Relaxed structures from a DFT study of these cases:
- O in place of one Ni atom in the top plane of the ferromagnetic Ni(111) surface
- O in place of one Ni atom 2.0 Å below the ferromagnetic Ni(111) surface
- O in place of one Ni atom 4.0 Å below the ferromagnetic Ni(111) surface

They can include metastable forms, forms that only their symmetry keeps from distorting, and reference structures, such as a clean host or a free molecule. Many lattices were held, and may come from another functional. Learned potentials proposed many of the starting structures, and made any amorphous part.

A slab (53 Ni and 1 O atoms, net moment 32.5 μB), relaxed in rev-vdW-DF2 with the first 18 atoms held:
54
Lattice="7.4071 0 0 -3.7035 6.4147 0 0 0 23.6" pbc="T T F"
Ni 0 1.425 5.5
Ni 2.469 1.425 5.5
Ni 4.938 1.425 5.5
Ni -1.234 3.564 5.5
Ni 1.234 3.564 5.5
Ni 3.703 3.564 5.5
Ni -2.469 5.702 5.5
Ni 0 5.702 5.5
Ni 2.469 5.702 5.5
Ni 1.234 0.713 7.516
Ni 3.704 0.713 7.516
Ni 6.172 0.713 7.516
Ni 0 2.851 7.516
Ni 2.469 2.851 7.516
Ni 4.938 2.851 7.516
Ni -1.234 4.989 7.516
Ni 1.234 4.989 7.516
Ni 3.704 4.989 7.516
Ni 2.471 0 9.534
Ni 4.937 0.004 9.53
Ni -1.235 2.139 9.532
Ni 1.233 2.133 9.534
Ni 3.702 2.14 9.533
Ni -2.464 4.276 9.533
Ni 0.003 4.277 9.533
Ni 2.47 4.276 9.534
Ni 3.703 6.412 9.529
Ni -0.003 1.421 11.548
Ni 4.929 1.436 11.549
Ni 1.241 3.553 11.549
Ni 2.46 5.696 11.543
Ni 2.468 1.424 11.559
Ni -1.225 3.562 11.556
Ni 3.707 3.573 11.552
Ni -2.467 5.703 11.551
Ni 0.003 5.704 11.551
Ni 6.14 0.723 13.521
Ni 1.211 0.712 13.579
Ni 3.706 0.717 13.577
Ni 0.007 2.812 13.58
Ni 2.53 2.842 13.574
Ni 4.967 2.879 13.571
Ni -1.222 4.986 13.562
Ni 1.228 4.952 13.563
Ni 3.683 5.037 13.57
Ni 2.403 0.004 15.546
Ni 1.407 2.16 15.524
Ni -0.079 4.15 15.529
Ni 2.512 4.228 15.544
Ni -2.538 4.436 15.521
Ni 7.215 0.309 15.633
Ni 4.071 2.107 15.646
Ni 1.099 6.176 15.622
O 5.639 1.21 16.257

A slab (53 Ni and 1 O atoms, net moment 32.4 μB), relaxed in rev-vdW-DF2 with the first 18 atoms held:
54
Lattice="7.4071 0 0 -3.7035 6.4147 0 0 0 23.6" pbc="T T F"
Ni 0 1.425 5.5
Ni 2.469 1.425 5.5
Ni 4.938 1.425 5.5
Ni -1.234 3.564 5.5
Ni 1.234 3.564 5.5
Ni 3.703 3.564 5.5
Ni -2.469 5.702 5.5
Ni 0 5.702 5.5
Ni 2.469 5.702 5.5
Ni 1.234 0.713 7.516
Ni 3.704 0.713 7.516
Ni 6.172 0.713 7.516
Ni 0 2.851 7.516
Ni 2.469 2.851 7.516
Ni 4.938 2.851 7.516
Ni -1.234 4.989 7.516
Ni 1.234 4.989 7.516
Ni 3.704 4.989 7.516
Ni -0.001 0.001 9.53
Ni 2.471 0.001 9.529
Ni 4.939 0.002 9.531
Ni -1.235 2.138 9.534
Ni 1.234 2.136 9.533
Ni 3.705 2.138 9.531
Ni -2.468 4.275 9.53
Ni -0.002 4.277 9.533
Ni 2.469 4.276 9.538
Ni 2.473 1.428 11.549
Ni 1.23 3.56 11.544
Ni -2.465 5.703 11.538
Ni 0.005 5.703 11.549
Ni -0.003 1.425 11.556
Ni 4.942 1.427 11.555
Ni -1.235 3.56 11.555
Ni 3.705 3.562 11.551
Ni 2.469 5.703 11.551
Ni 3.711 4.992 13.547
Ni 1.236 0.722 13.55
Ni 3.72 0.721 13.563
Ni 6.171 0.73 13.591
Ni -0.016 2.84 13.587
Ni 4.954 2.839 13.591
Ni 2.484 2.855 13.566
Ni -1.224 4.984 13.551
Ni 1.247 4.999 13.566
Ni 1.253 2.154 15.511
Ni -2.453 4.316 15.526
Ni 0.023 4.284 15.511
Ni 2.483 4.284 15.537
Ni -3.661 6.407 15.526
Ni -1.25 6.405 15.533
Ni 3.712 2.183 15.636
Ni 1.28 6.398 15.636
O 4.755 1.318 16.742

A slab (53 Ni and 1 O atoms, net moment 31.9 μB), relaxed in rev-vdW-DF2 with the first 18 atoms held:
54
Lattice="7.4071 0 0 -3.7035 6.4147 0 0 0 23.6" pbc="T T F"
Ni 0 1.425 5.5
Ni 2.469 1.425 5.5
Ni 4.938 1.425 5.5
Ni -1.234 3.564 5.5
Ni 1.234 3.564 5.5
Ni 3.703 3.564 5.5
Ni -2.469 5.702 5.5
Ni 0 5.702 5.5
Ni 2.469 5.702 5.5
Ni 1.234 0.713 7.516
Ni 3.704 0.713 7.516
Ni 6.172 0.713 7.516
Ni 0 2.851 7.516
Ni 2.469 2.851 7.516
Ni 4.938 2.851 7.516
Ni -1.234 4.989 7.516
Ni 1.234 4.989 7.516
Ni 3.704 4.989 7.516
Ni 2.47 0.001 9.53
Ni 4.938 0 9.531
Ni 7.405 0.002 9.533
Ni -1.233 2.139 9.534
Ni 1.234 2.14 9.531
Ni 3.704 2.139 9.531
Ni 0.001 4.275 9.531
Ni 2.469 4.276 9.54
Ni 4.939 4.273 9.533
Ni 2.466 1.425 11.546
Ni 4.941 1.427 11.548
Ni -2.472 5.7 11.537
Ni -0.002 5.7 11.546
Ni 0.001 1.427 11.556
Ni -1.233 3.564 11.556
Ni 1.234 3.563 11.556
Ni 3.706 3.563 11.557
Ni 2.47 5.704 11.557
Ni 3.707 0.715 13.544
Ni 1.228 0.718 13.561
Ni 6.178 0.741 13.583
Ni -0.014 2.843 13.587
Ni 4.965 2.841 13.584
Ni 2.465 2.852 13.564
Ni -1.233 4.981 13.561
Ni 1.233 4.986 13.564
Ni 3.688 4.981 13.569
Ni 2.472 0.002 15.524
Ni 4.947 0.05 15.508
Ni 3.75 2.123 15.508
Ni 4.92 4.288 15.519
Ni 3.704 6.395 15.52
Ni 1.234 2.081 15.605
Ni -0.051 4.307 15.605
Ni 2.479 4.283 15.653
O 1.164 3.524 16.705

A slab (53 Ni and 1 O atoms, net moment 31.1 μB), relaxed in rev-vdW-DF2 with the first 18 atoms held:
54
Lattice="7.4071 0 0 -3.7035 6.4147 0 0 0 23.6" pbc="T T F"
Ni 0 1.425 5.5
Ni 2.469 1.425 5.5
Ni 4.938 1.425 5.5
Ni -1.234 3.564 5.5
Ni 1.234 3.564 5.5
Ni 3.703 3.564 5.5
Ni -2.469 5.702 5.5
Ni 0 5.702 5.5
Ni 2.469 5.702 5.5
Ni 1.234 0.713 7.516
Ni 3.704 0.713 7.516
Ni 6.172 0.713 7.516
Ni 0 2.851 7.516
Ni 2.469 2.851 7.516
Ni 4.938 2.851 7.516
Ni -1.234 4.989 7.516
Ni 1.234 4.989 7.516
Ni 3.704 4.989 7.516
Ni -0.001 0.001 9.536
Ni 4.939 0.001 9.535
Ni -1.234 2.137 9.535
Ni 1.233 2.137 9.532
Ni 3.705 2.137 9.532
Ni -2.468 4.277 9.529
Ni -0.001 4.277 9.529
Ni 2.469 4.278 9.532
Ni -1.234 6.414 9.529
Ni 2.47 1.424 11.542
Ni -1.234 3.556 11.549
Ni 1.234 3.564 11.541
Ni 3.705 3.564 11.541
Ni -2.475 5.705 11.549
Ni 0.007 5.705 11.549
Ni -0.014 1.417 11.562
Ni 4.954 1.416 11.562
Ni 2.47 5.719 11.562
Ni 1.24 0.718 13.539
Ni 3.7 0.718 13.539
Ni 0.007 2.852 13.538
Ni 2.47 2.851 13.539
Ni 4.932 2.852 13.539
Ni 1.237 4.983 13.539
Ni 3.702 4.982 13.539
Ni -1.234 4.989 13.568
O 6.174 0.708 14.706
Ni 1.26 2.153 15.538
Ni 3.678 2.152 15.538
Ni 2.469 4.246 15.538
Ni -1.234 2.261 15.598
Ni -2.457 4.281 15.558
Ni -0.011 4.281 15.558
Ni -3.593 6.351 15.603
Ni -1.233 6.401 15.558
Ni 1.127 6.351 15.602

A slab (53 Ni and 1 O atoms, net moment 31.7 μB), relaxed in rev-vdW-DF2 with the first 18 atoms held:
54
Lattice="7.4071 0 0 -3.7035 6.4147 0 0 0 23.6" pbc="T T F"
Ni 0 1.425 5.5
Ni 2.469 1.425 5.5
Ni 4.938 1.425 5.5
Ni -1.234 3.564 5.5
Ni 1.234 3.564 5.5
Ni 3.703 3.564 5.5
Ni -2.469 5.702 5.5
Ni 0 5.702 5.5
Ni 2.469 5.702 5.5
Ni 1.234 0.713 7.516
Ni 3.704 0.713 7.516
Ni 6.172 0.713 7.516
Ni 0 2.851 7.516
Ni 2.469 2.851 7.516
Ni 4.938 2.851 7.516
Ni -1.234 4.989 7.516
Ni 1.234 4.989 7.516
Ni 3.704 4.989 7.516
Ni 2.471 -0.001 9.532
Ni 4.939 0.001 9.541
Ni 1.238 2.14 9.529
Ni 3.707 2.136 9.534
Ni 6.171 2.137 9.531
Ni -2.469 4.276 9.524
Ni 0 4.278 9.532
Ni 2.469 4.28 9.534
Ni 3.701 6.414 9.531
Ni -0.004 1.423 11.527
Ni 2.482 1.424 11.548
Ni -1.242 3.561 11.536
Ni 1.24 3.576 11.548
Ni 3.706 3.564 11.541
Ni -2.475 5.696 11.535
Ni 4.96 1.416 11.578
Ni 0.009 5.707 11.563
Ni 2.472 5.725 11.578
Ni 1.251 0.677 13.508
Ni 4.918 2.838 13.546
Ni -0.022 2.883 13.508
Ni 2.478 2.856 13.543
Ni 3.683 4.977 13.546
Ni 3.739 0.712 13.579
Ni -1.244 4.983 13.565
Ni 1.252 5.021 13.579
O -0.109 1.362 14.713
Ni 3.654 2.117 15.56
Ni 1.295 2.173 15.633
Ni 2.427 4.244 15.559
Ni -0.028 4.295 15.566
Ni 4.909 4.259 15.56
Ni -1.232 6.38 15.566
Ni 1.179 6.382 15.576
Ni 5.982 2.19 15.664
Ni 3.654 6.224 15.665

A slab (53 Ni and 1 O atoms, net moment 32.1 μB), relaxed in rev-vdW-DF2 with the first 18 atoms held:
54
Lattice="7.4071 0 0 -3.7035 6.4147 0 0 0 23.6" pbc="T T F"
Ni 0 1.425 5.5
Ni 2.469 1.425 5.5
Ni 4.938 1.425 5.5
Ni -1.234 3.564 5.5
Ni 1.234 3.564 5.5
Ni 3.703 3.564 5.5
Ni -2.469 5.702 5.5
Ni 0 5.702 5.5
Ni 2.469 5.702 5.5
Ni 1.234 0.713 7.516
Ni 3.704 0.713 7.516
Ni 6.172 0.713 7.516
Ni 0 2.851 7.516
Ni 2.469 2.851 7.516
Ni 4.938 2.851 7.516
Ni -1.234 4.989 7.516
Ni 1.234 4.989 7.516
Ni 3.704 4.989 7.516
Ni 2.469 0 9.53
Ni 4.94 0.001 9.534
Ni 7.405 0.001 9.534
Ni 1.232 2.137 9.535
Ni 3.706 2.137 9.535
Ni 6.173 2.136 9.534
Ni -2.469 4.276 9.53
Ni 0 4.276 9.53
Ni 2.469 4.279 9.535
Ni -1.234 3.553 11.548
Ni -2.477 5.706 11.548
Ni 0.009 5.706 11.548
Ni -0.016 1.416 11.572
Ni 2.469 1.422 11.553
Ni 4.954 1.415 11.572
Ni 1.232 3.565 11.553
Ni 3.706 3.564 11.553
Ni 2.469 5.72 11.572
Ni 2.469 2.85 13.538
Ni -1.234 4.988 13.539
Ni 1.199 0.708 13.556
Ni 3.74 0.709 13.556
Ni -0.021 2.821 13.556
Ni 4.959 2.82 13.556
Ni 1.249 5.022 13.556
Ni 3.689 5.021 13.556
Ni 1.258 2.151 15.512
Ni 3.68 2.152 15.512
Ni 2.469 4.249 15.512
Ni -2.463 4.279 15.522
Ni -0.006 4.279 15.522
Ni -1.234 6.408 15.522
Ni -1.234 2.192 15.595
Ni -3.656 6.386 15.594
Ni 1.187 6.387 15.594
O 6.173 0.712 16.646

A slab (53 Ni and 1 O atoms, net moment 32.6 μB), relaxed in rev-vdW-DF2 with the first 18 atoms held:
54
Lattice="7.4071 0 0 -3.7035 6.4147 0 0 0 23.6" pbc="T T F"
Ni 0 1.425 5.5
Ni 2.469 1.425 5.5
Ni 4.938 1.425 5.5
Ni -1.234 3.564 5.5
Ni 1.234 3.564 5.5
Ni 3.703 3.564 5.5
Ni -2.469 5.702 5.5
Ni 0 5.702 5.5
Ni 2.469 5.702 5.5
Ni 1.234 0.713 7.516
Ni 3.704 0.713 7.516
Ni 6.172 0.713 7.516
Ni 0 2.851 7.516
Ni 2.469 2.851 7.516
Ni 4.938 2.851 7.516
Ni -1.234 4.989 7.516
Ni 1.234 4.989 7.516
Ni 3.704 4.989 7.516
Ni 2.477 0.004 9.533
Ni 4.938 0.012 9.537
Ni 7.4 0.004 9.533
Ni 1.235 2.138 9.53
Ni 3.714 2.132 9.537
Ni 6.162 2.132 9.537
Ni -0.001 4.277 9.529
Ni 2.47 4.277 9.529
Ni 4.938 4.268 9.533
Ni 0.008 1.43 11.531
Ni 2.46 1.43 11.531
Ni -1.228 3.57 11.531
Ni 1.233 3.564 11.54
Ni 3.695 3.57 11.531
Ni -0.002 5.693 11.531
Ni 2.469 5.693 11.531
Ni -2.47 5.702 11.552
O 4.937 1.426 12.379
Ni 1.234 0.711 13.57
Ni 3.67 0.695 13.568
Ni 6.204 0.695 13.567
Ni 0.013 2.86 13.561
Ni 2.454 2.86 13.561
Ni 4.937 2.889 13.568
Ni -1.237 4.991 13.57
Ni 1.233 4.974 13.561
Ni 3.705 4.991 13.57
Ni 2.474 0.004 15.564
Ni 7.401 0.004 15.563
Ni -1.232 2.141 15.575
Ni 1.234 2.136 15.56
Ni 3.699 2.141 15.575
Ni -0.004 4.279 15.561
Ni 2.471 4.279 15.56
Ni 4.937 4.271 15.564
Ni 1.234 6.411 15.575

A slab (53 Ni and 1 O atoms, net moment 32.3 μB), relaxed in rev-vdW-DF2 with the first 18 atoms held:
54
Lattice="7.4071 0 0 -3.7035 6.4147 0 0 0 23.6" pbc="T T F"
Ni 0 1.425 5.5
Ni 2.469 1.425 5.5
Ni 4.938 1.425 5.5
Ni -1.234 3.564 5.5
Ni 1.234 3.564 5.5
Ni 3.703 3.564 5.5
Ni -2.469 5.702 5.5
Ni 0 5.702 5.5
Ni 2.469 5.702 5.5
Ni 1.234 0.713 7.516
Ni 3.704 0.713 7.516
Ni 6.172 0.713 7.516
Ni 0 2.851 7.516
Ni 2.469 2.851 7.516
Ni 4.938 2.851 7.516
Ni -1.234 4.989 7.516
Ni 1.234 4.989 7.516
Ni 3.704 4.989 7.516
Ni 2.476 0.007 9.541
Ni 4.928 0.001 9.517
Ni 1.242 2.139 9.529
Ni 3.709 2.135 9.543
Ni 6.167 2.146 9.517
Ni 0.002 4.276 9.538
Ni 2.472 4.269 9.529
Ni 4.935 4.266 9.541
Ni -3.696 6.41 9.512
Ni 0.026 1.448 11.537
Ni 2.486 1.432 11.546
Ni 3.706 3.545 11.546
Ni 2.463 5.668 11.537
Ni -1.246 3.579 11.558
Ni 1.238 3.562 11.552
Ni -2.457 5.695 11.555
Ni -0.019 5.704 11.558
O 5.627 1.027 11.841
Ni 1.239 0.715 13.577
Ni 3.678 0.719 13.583
Ni 6.161 0.719 13.622
Ni -0.006 2.872 13.589
Ni 2.468 2.851 13.555
Ni 4.919 2.869 13.583
Ni -1.243 4.993 13.58
Ni 1.213 4.983 13.589
Ni 3.704 4.983 13.577
Ni 2.452 0.002 15.577
Ni 4.918 0.005 15.589
Ni 7.387 0.011 15.58
Ni 1.222 2.145 15.567
Ni 3.69 2.146 15.569
Ni 6.158 2.153 15.589
Ni -0.018 4.286 15.587
Ni 2.457 4.283 15.567
Ni 4.927 4.29 15.577
